Relaxed structures from a DFT study of interstitial H near the interface of orthorhombic Hf0.5Zr0.5O2(100) on amorphous SiO2

They can include metastable forms and reference structures, such as a clean host or a free molecule. Learned potentials proposed many of the starting structures, and made any amorphous part.

A periodic cell (HHf50O348Si74Zr50, net moment 1 μB), relaxed in HSE06:
523
Lattice="11.3553 11.343 0 -11.2586 11.343 0 0 0 25.8547" pbc="T T T"
O -1.539 19.327 0.009
O 2.932 5.987 0.126
O -1.572 7.974 0.053
O -0.055 10.213 0.086
O -0.04 21.594 0.065
O -6.329 7.644 0.234
O 5.007 7.635 0.23
O -4.011 8.843 0.248
O 7.309 8.858 0.234
O -4.497 12.396 0.198
O 6.814 12.416 0.178
O 2.952 17.336 0.153
O 0.413 6.79 0.312
O -1.92 13.209 0.265
O 9.383 13.242 0.287
O 0.417 18.121 0.326
O -8.839 10.916 0.381
O 2.496 10.905 0.385
O -6.334 15.46 0.386
O 4.975 15.491 0.403
Zr -2.088 15.449 0.892
Zr -2.162 4.134 0.966
Hf 1.149 4.993 1.01
Hf 3.595 9.266 1.041
Zr -8.843 13.177 0.977
Zr 2.47 13.17 0.962
Hf 1.181 16.318 0.966
Hf -7.731 9.288 1.051
Zr 0.047 19.933 1.215
Zr 4.675 5.815 1.285
Zr 0.03 8.559 1.256
Zr -4.461 10.669 1.303
Zr 6.856 10.695 1.275
Zr 4.712 17.186 1.308
Hf -3.062 7.397 1.408
Hf -0.775 11.926 1.442
Hf 10.52 11.95 1.444
Hf -5.336 14.116 1.364
Hf 5.982 14.138 1.364
Hf -3.015 18.739 1.373
O 8.803 10.761 1.746
O -2.501 10.752 1.762
O -7.006 12.978 1.798
O 4.301 12.981 1.789
O -0.319 15.029 1.823
O -4.612 17.508 1.835
O -0.373 3.724 1.866
O -4.704 6.215 1.879
O 1.924 8.451 1.908
O 1.922 19.808 1.888
O -5.995 10.097 2.41
O 5.319 10.125 2.399
O -3.533 14.648 2.414
O 2.077 14.746 2.45
O 7.744 14.682 2.439
O 0.933 1.091 2.47
O 2.024 3.397 2.47
O 0.993 12.427 2.463
O -2.293 16.927 2.531
O -2.412 5.618 2.596
O 3.144 5.584 2.594
O -1.404 7.937 2.585
O 3.241 16.933 2.644
O -1.361 19.274 2.561
O -7.142 7.917 2.658
O 4.241 7.885 2.67
O -0.26 10.223 2.707
O 6.535 12.38 2.744
O -0.229 21.572 2.699
O -4.782 12.371 2.762
O 0.692 6.188 2.944
O -3.824 8.722 2.946
O 7.484 8.728 2.918
O 0.764 17.503 2.931
O -8.292 10.765 3.043
O 5.342 15.409 2.997
O -5.943 15.473 2.979
O -1.51 1.635 3.108
O 3.031 10.765 3.065
O -1.452 12.959 3.106
Zr 0.261 2.851 3.636
Zr -6.672 11.866 3.632
Zr 4.644 11.895 3.614
Zr 0.311 14.186 3.615
Zr -4.047 16.372 3.562
Zr 2.482 18.681 3.619
Zr -4.243 5.128 3.658
Zr 2.484 7.325 3.652
Zr -2.027 9.699 3.731
Zr 9.268 9.701 3.727
Hf 5.672 8.712 3.949
Hf 3.419 4.124 4.043
Hf -1 6.308 4.036
Hf -5.654 8.603 3.966
Hf -10.051 10.883 3.992
Hf 1.27 10.876 4.002
Hf -3.291 13.124 4.033
Hf 8.005 13.167 4.024
Hf 3.478 15.436 4.019
Hf -0.931 17.653 4.017
H 5.066 6.246 4.086
O 5.963 6.569 4.395
O -0.958 4.252 4.536
O -5.474 6.548 4.474
O 1.269 8.784 4.519
O -3.195 11.098 4.545
O 8.103 11.111 4.526
O -7.718 13.36 4.483
O 3.566 13.357 4.477
O -0.913 15.588 4.508
O 1.303 20.139 4.503
O 0.511 1.277 5.036
O -6.237 10.352 5.034
O 5.072 10.388 5.032
O 0.571 12.629 5.029
O -3.947 14.891 5.034
O -1.68 19.44 5.049
O -1.75 8.112 5.066
O 7.352 14.914 5.061
O 2.809 17.169 5.114
O 1.675 3.532 5.248
O -2.843 5.836 5.224
O 2.589 5.815 5.163
O 3.99 8.083 5.246
O 1.732 14.902 5.23
O -2.779 17.17 5.177
O -7.357 8.09 5.261
O -0.581 10.38 5.281
O 6.255 12.656 5.343
O -0.542 21.722 5.277
O -5.045 12.631 5.36
O 6.983 8.84 5.635
O -4.345 8.827 5.671
O -8.822 11.102 5.714
O 2.479 11.099 5.734
O -6.588 15.593 5.729
O 4.744 15.623 5.71
O 0.243 17.88 5.711
O 0.107 6.535 5.773
O -2.07 13.375 5.755
O 9.224 13.378 5.757
Zr -2.209 4.094 6.3
Zr 4.505 6.283 6.298
Zr 0.072 8.628 6.281
Zr -4.452 10.882 6.304
Zr 6.859 10.913 6.296
Zr -8.949 13.149 6.29
Zr 2.357 13.15 6.29
Zr -2.146 15.428 6.293
Zr 4.627 17.7 6.283
Zr 0.121 19.979 6.274
Hf -3.186 7.438 6.599
Hf -7.657 9.689 6.616
Hf 3.648 9.671 6.618
Hf -0.887 11.978 6.617
Hf 10.415 11.984 6.616
Hf -3.149 18.775 6.584
Hf 1.315 5.131 6.687
Hf -5.404 14.215 6.668
Hf 5.905 14.238 6.667
Hf 1.417 16.484 6.656
O -4.884 6.255 7.117
O 1.915 8.574 7.138
O -4.835 17.604 7.082
O 1.969 19.923 7.131
O -0.388 3.972 7.19
O -2.63 10.861 7.188
O 8.677 10.854 7.177
O -7.127 13.102 7.203
O 4.182 13.112 7.191
O -0.314 15.341 7.164
O 0.824 1.138 7.601
O 5.405 10.246 7.64
O 0.873 12.493 7.595
O -1.372 19.31 7.633
O 3.106 5.657 7.728
O -1.427 7.983 7.658
O -5.908 10.252 7.66
O -3.639 14.791 7.703
O 7.672 14.792 7.722
O 3.194 17.02 7.685
O -2.54 5.708 7.846
O -0.274 10.233 7.834
O -2.486 17.044 7.817
O -0.229 21.568 7.828
O -7.038 7.997 7.867
O 4.237 8.013 7.891
O 2.034 14.753 7.935
O 1.969 3.397 7.954
O -4.746 12.52 7.997
O 6.567 12.516 7.98
O -3.794 8.601 8.321
O 7.514 8.588 8.304
O 0.805 17.632 8.331
O -1.538 1.759 8.428
O 0.738 6.295 8.359
O -8.241 10.837 8.372
O 3.07 10.842 8.371
O -1.487 13.122 8.421
O -6.023 15.33 8.414
O 5.292 15.324 8.419
Zr -4.37 5.235 8.917
Zr 2.489 7.447 8.897
Zr -2.084 9.756 8.891
Zr 9.218 9.75 8.882
Zr 0.225 14.24 8.948
Zr -4.335 16.586 8.886
Zr 2.547 18.789 8.876
Zr 0.166 2.888 8.965
Zr -6.524 11.998 8.972
Zr 4.787 11.995 8.959
Hf -10.09 10.838 9.147
Hf -1.109 6.441 9.193
Hf 1.223 10.838 9.151
Hf -1.053 17.776 9.168
Hf -5.606 8.724 9.293
Hf 5.696 8.717 9.278
Hf 3.411 4.058 9.357
Hf -3.329 13.289 9.353
Hf 7.978 13.283 9.354
Hf 3.472 15.395 9.35
O -5.601 6.631 9.686
O 5.696 6.628 9.677
O 1.21 8.791 9.663
O 1.264 20.129 9.65
O -0.994 4.375 9.835
O -0.944 15.717 9.816
O -3.002 11.302 9.983
O 8.298 11.293 9.969
O -7.725 13.328 10.003
O 3.588 13.328 9.994
O 0.633 1.226 10.114
O 0.695 12.578 10.098
O -1.711 8.181 10.241
O 5.174 10.484 10.232
O 2.781 17.187 10.248
O -1.654 19.515 10.22
O 2.722 5.847 10.272
O -6.144 10.486 10.251
O -2.898 5.992 10.405
O -0.591 10.401 10.367
O -3.957 15.072 10.397
O 7.353 15.067 10.412
O -2.848 17.337 10.381
O -0.546 21.736 10.36
O -7.415 8.217 10.544
O 1.602 3.559 10.639
O 3.893 8.22 10.562
O -5.064 12.818 10.638
O 6.245 12.815 10.63
O 1.656 14.904 10.622
O -4.287 8.982 10.944
O 7.028 8.979 10.926
O 0 6.578 11.023
O -6.599 15.672 11.048
O 4.713 15.67 11.044
O 0.056 17.916 10.998
O -2.143 2.232 11.139
O -9.037 10.865 11.119
O 2.271 10.866 11.121
O -2.101 13.58 11.139
Zr 4.503 17.767 11.443
Zr 0.175 20.025 11.438
Zr -2.267 4.298 11.497
Zr 4.453 6.425 11.451
Zr 0.12 8.689 11.452
Zr -9.087 12.911 11.52
Zr 2.223 12.912 11.512
Zr -2.222 15.645 11.479
Zr -4.575 10.989 11.688
Zr 6.739 10.981 11.675
Hf -1.289 11.775 11.666
Hf 10.034 11.773 11.664
Hf -3.078 7.582 11.838
Hf 1.275 16.628 11.844
Hf -3.026 18.924 11.82
Hf 1.223 5.287 11.862
O 6.384 6.412 12.145
Hf -5.358 14.413 12.108
Hf 5.953 14.409 12.108
O -4.927 6.405 12.153
O 1.808 8.268 12.296
Hf -7.958 9.52 12.308
Hf 3.345 9.521 12.32
O 1.863 19.603 12.281
O -0.45 4.011 12.527
O -0.398 15.355 12.504
O 0.266 1.505 12.607
O 8.453 11.146 12.587
O -2.863 11.152 12.602
O 0.312 12.847 12.591
O 2.998 5.845 12.836
O 3.049 17.178 12.823
O -1.423 8.21 12.888
O -0.356 10.356 12.944
O -1.371 19.552 12.871
O -0.296 21.694 12.938
O -2.533 5.831 12.989
O -7.805 12.36 12.977
O 3.509 12.356 12.967
O -2.48 17.174 12.975
O -6.151 10.421 13.082
O 5.16 10.418 13.074
O -5.191 12.638 13.139
O 6.125 12.633 13.132
O -6.694 7.765 13.174
O 4.618 7.766 13.184
O -3.81 15.185 13.218
O 7.497 15.181 13.228
O 1.883 3.299 13.283
O 1.935 14.634 13.264
Si 0.273 2.888 13.42
Si 0.321 14.232 13.4
O -4.025 8.314 13.528
O 7.292 8.321 13.513
Si -5.205 7.266 13.567
Si 6.112 7.273 13.561
O -6.735 14.788 13.57
O 4.573 14.78 13.565
O 0.796 5.871 13.781
Si -6.481 11.874 13.785
Si 4.833 11.871 13.777
O 0.845 17.209 13.764
Si -0.981 9.306 14.023
Si -0.926 20.642 14.013
Si -3.499 5.183 14.143
Si -3.444 16.529 14.133
O -8.602 9.874 14.171
O 2.706 9.88 14.186
Si 2.271 6.149 14.328
Si 2.319 17.482 14.313
Si 3.16 3.534 14.387
Si 3.206 14.866 14.377
O -4.823 6.05 14.611
O -4.763 17.401 14.604
O 0.299 8.757 14.823
O 0.352 20.084 14.81
O -0.281 2.681 14.873
O -0.227 14.032 14.855
O -2.113 9.616 15.134
O 9.207 9.614 15.13
O 2.893 4.913 15.175
O 2.519 7.466 15.204
Si 1.867 8.955 15.189
O 2.934 16.245 15.163
O 2.575 18.798 15.187
Si 1.921 20.285 15.173
O -6.512 12.026 15.412
O 4.802 12.025 15.403
O -2.619 5.009 15.482
O -8.395 13.723 15.486
O 2.908 13.71 15.473
O -2.567 16.35 15.474
O -10.9 11.645 15.994
O 0.398 11.65 15.983
Si -0.255 1.772 16.206
Si -0.199 13.127 16.189
Si -7.16 13.186 16.374
Si 4.144 13.18 16.364
O -1.789 7.368 16.456
O -6.189 14.491 16.543
O 5.101 14.495 16.533
O -1.739 18.708 16.45
Si -2.097 8.955 16.628
O -1.75 12.946 16.595
O 9.55 12.921 16.611
Si -2.035 20.297 16.625
Si -1.906 5.782 16.726
O 1.775 9.572 16.706
Si -1.855 17.123 16.719
O 1.838 20.899 16.689
O -0.46 16.368 17.048
O -0.515 5.022 17.061
Si 0.536 10.512 17.154
Si 0.607 21.84 17.152
O 0.53 2.643 17.316
O 0.595 13.996 17.295
O 7.533 14.411 17.328
O -3.521 9.152 17.427
O 7.803 9.157 17.427
O -0.865 9.698 17.392
O -3.763 14.404 17.36
O -0.795 21.029 17.39
Si 6.074 14.923 17.749
Si -5.224 14.919 17.765
O 3.716 12.742 17.871
O -7.593 12.754 17.88
Si -2.544 13.512 17.876
Si 8.738 13.513 17.87
Si -0.235 3.819 18.124
O -2.693 5.577 18.103
Si -0.169 15.168 18.11
O -5.172 16.498 18.149
O 6.128 16.499 18.142
O -2.638 16.915 18.099
O -10.425 11.319 18.512
O 0.822 11.356 18.51
O -1.584 3.104 18.706
O -3.117 12.265 18.705
O 8.127 12.289 18.709
O -1.507 14.447 18.707
Si -4.227 8.915 18.894
Si 7.092 8.916 18.892
Si -3.989 5.808 18.998
O 5.591 14.095 19.046
Si -3.929 17.151 19
O -5.714 14.094 19.062
O -5.836 9.072 19.188
O 5.48 9.065 19.18
O 0.653 4.326 19.346
O -4.011 7.378 19.29
O 7.317 7.379 19.288
Si 4.289 13.19 19.34
O 0.724 15.685 19.323
Si -7.019 13.193 19.351
O 1.303 6.879 19.686
O 1.348 18.245 19.686
O -3.502 9.941 19.908
O 7.808 9.95 19.907
O 0.603 9.355 20.014
Si 0.328 10.927 19.988
Si -2.789 11.381 20.009
Si 8.51 11.397 19.994
Si 0.378 22.285 19.984
O 10.083 11.236 20.085
O -6.569 11.874 20.139
O 4.746 11.879 20.138
O 0.618 20.71 20.081
O -1.224 11.194 20.18
O -3.858 5.054 20.412
Si 1.165 5.423 20.379
O -8.206 8.725 20.41
O 3.111 8.695 20.419
O -7.966 13.998 20.406
O 3.333 13.998 20.386
O -3.801 16.394 20.414
Si 1.229 16.78 20.364
Si 1.571 8.218 20.558
Si -6.604 8.8 20.613
Si 4.714 8.79 20.605
Si 1.618 19.575 20.571
O 2.628 5.077 20.934
O 2.695 16.433 20.91
O 1.072 11.726 21.159
O -10.273 11.771 21.159
O 5.128 15.672 21.245
O 5.242 7.449 21.346
O -3.286 12.202 21.281
O 8.063 12.2 21.295
O -6.18 15.691 21.251
O -6.095 7.454 21.358
Si 3.609 15.233 21.433
Si 3.564 3.892 21.453
O 0.188 5.532 21.669
O -6.239 9.944 21.704
O 5.076 9.938 21.692
Si -6.58 11.51 21.72
Si 4.747 11.506 21.717
Si -4.666 15.947 21.699
Si 6.637 15.946 21.697
O 0.257 16.867 21.661
O 1.058 7.956 22.076
O 1.147 19.281 22.095
O -4.018 14.587 22.259
O 7.295 14.591 22.253
O -8.001 11.762 22.383
O 3.332 11.76 22.395
Si -4.024 12.993 22.438
Si 7.307 12.998 22.438
O -5.523 12.41 22.544
O 5.814 12.397 22.538
Si -9.572 11.987 22.583
Si 1.756 11.956 22.587
O -4.785 5.766 22.825
Si 0.469 6.636 22.829
O -4.719 17.109 22.828
Si 0.533 17.964 22.828
Si -5.814 7.018 22.894
Si 5.512 7.019 22.884
O 3.35 3.655 23.047
O 3.38 14.993 23.024
O 1.383 2.116 23.185
O 1.432 13.428 23.179
O 4.136 6.677 23.639
O -0.872 6.775 23.709
O 6.214 8.215 23.743
O -10.071 10.907 23.694
O 1.263 10.875 23.7
O 4.171 18.012 23.657
O -0.821 18.118 23.684
O 1.656 6.235 23.829
O -5.109 8.212 23.754
O -3.185 12.718 23.797
O 8.147 12.75 23.802
O 1.694 17.556 23.855
Si 2.542 14.167 24.143
Si 2.495 2.84 24.162
Si 2.873 6.934 24.647
Si 2.909 18.276 24.664
O -7.959 13.071 24.992
O 3.36 13.07 24.98
O 2.73 8.46 25.159
Si 5.925 8.671 25.246
O 2.752 19.803 25.164
Si -1.068 6.445 25.3
Si -5.396 8.67 25.258
Si -10.15 11.089 25.28
Si 1.179 11.056 25.288
Si -3.314 13.224 25.298
Si 8.002 13.259 25.3
Si -1.028 17.79 25.271
O 1.878 3.574 25.53
O 1.921 14.903 25.506
O -0.532 16.142 25.518
O -0.586 4.814 25.573
O -6.066 10.093 25.648
O 5.25 10.091 25.638
O -3.789 14.73 25.646
O 7.516 14.757 25.663
O 0.603 1.21 25.802
O -2.631 5.902 25.835
O 0.663 12.522 25.795
O -2.575 17.239 25.798
